Relaxed crystal structures

BaIF (P4/nmm), relaxed in PBE:
{"group": "P4/nmm", "origin": 2, "cell": {"a": 4.636, "c": 8.478}, "sites": [["Ba", "2c", 0.25, 0.25, 0.1652], ["I", "2c", 0.25, 0.25, 0.6565], ["F", "2a", 0.75, 0.25, 0]]}
